Relaxed point defects in Si3N4 (P31c)

Each is one defect in a periodic cell, named by the atoms that it adds and removes. Nearby atoms may have rearranged, and its site needn't be the most stable one. Unless it was free, the lattice is the bulk crystal's, which may come from another functional.

One interstitial Si atom (N48Si37, net moment 2 μB), relaxed in r2SCAN with the lattice free:
85
Lattice="3.8853 -6.7294 -5.6413 -7.7705 0 -5.6413 3.8852 6.7295 -5.6413" pbc="T T T"
N -0.016 -0.079 -15.303
N -1.181 -2.681 -12.589
N 2.844 0.252 -12.559
Si 0.294 -1.765 -12.472
N -0.023 -0.061 -12.467
Si -1.658 0.515 -12.477
Si 1.305 1.046 -12.471
N -1.738 2.254 -12.545
Si -2.312 -2.935 -11.296
Si 3.657 -0.598 -11.286
Si -1.418 3.368 -11.263
N -2.7 -4.624 -11.085
N 1.243 -2.147 -11.086
N -2.475 -0.075 -11.085
N 5.302 -0.078 -11.086
N 1.188 2.102 -11.097
N -2.646 4.574 -11.097
N 2.693 -4.138 -9.756
N -1.615 -2.345 -9.804
N 2.854 -0.338 -9.756
Si -3.593 -5.113 -9.679
Si 1.322 -1.159 -9.655
Si -1.605 -0.605 -9.679
Si 6.119 -0.641 -9.655
N 0.018 -0.023 -9.662
N -1.163 2.6 -9.736
N 2.157 4.374 -9.736
Si 0.319 1.674 -9.643
Si -2.582 5.541 -9.643
N -0.045 -4.506 -8.767
N -3.904 2.165 -8.767
N 3.904 2.217 -8.767
Si -0.259 -6.193 -8.456
Si 1.537 -3.868 -8.481
Si -1.436 -3.465 -8.463
Si -4.11 0.44 -8.463
Si 3.666 0.527 -8.481
Si -2.336 2.823 -8.456
Si 5.501 2.901 -8.463
Si -5.248 3.216 -8.481
Si 2.55 3.245 -8.456
N -2.608 -4.777 -8.304
N 1.203 -2.172 -8.267
N 5.302 -0.031 -8.267
N -2.388 0.08 -8.304
N 1.261 2.08 -8.263
N -2.701 4.522 -8.263
Si -3.9 -2.285 -7.927
N 2.167 -4.442 -6.948
N -1.141 -2.681 -6.904
N -4.937 0.303 -6.904
N 2.854 0.269 -6.948
N -1.699 2.288 -6.918
N 2.694 4.065 -6.918
Si 2.223 -6.177 -6.831
Si 0.324 -1.742 -6.836
N 0.006 -0.039 -6.826
Si -1.617 0.558 -6.83
Si -6.483 1.103 -6.836
Si 1.322 1.088 -6.83
Si 4.152 5.001 -6.83
N -3.9 -2.285 -5.984
N -0.015 4.445 -5.951
N 3.87 -2.285 -5.917
Si 2.513 -3.335 -5.655
Si 3.639 -0.584 -5.655
Si -2.267 -2.961 -5.622
Si -4.131 -0.532 -5.622
Si -1.369 3.417 -5.645
Si 1.552 3.786 -5.645
N -2.473 -0.071 -5.456
N 1.244 -2.155 -5.444
N 1.179 2.101 -5.445
N 2.675 -4.234 -4.163
N 2.78 -0.275 -4.163
N -4.925 -0.368 -4.095
N 2.179 4.352 -4.114
Si 1.267 -1.137 -4.038
Si -1.668 -0.61 -4.002
N -0.047 -0.022 -4.02
Si 0.284 1.675 -4.014
N 1.066 -2.157 -2.663
N -2.49 0.003 -2.622
N 1.221 2.078 -2.625
N -0.027 -0.025 -1.184
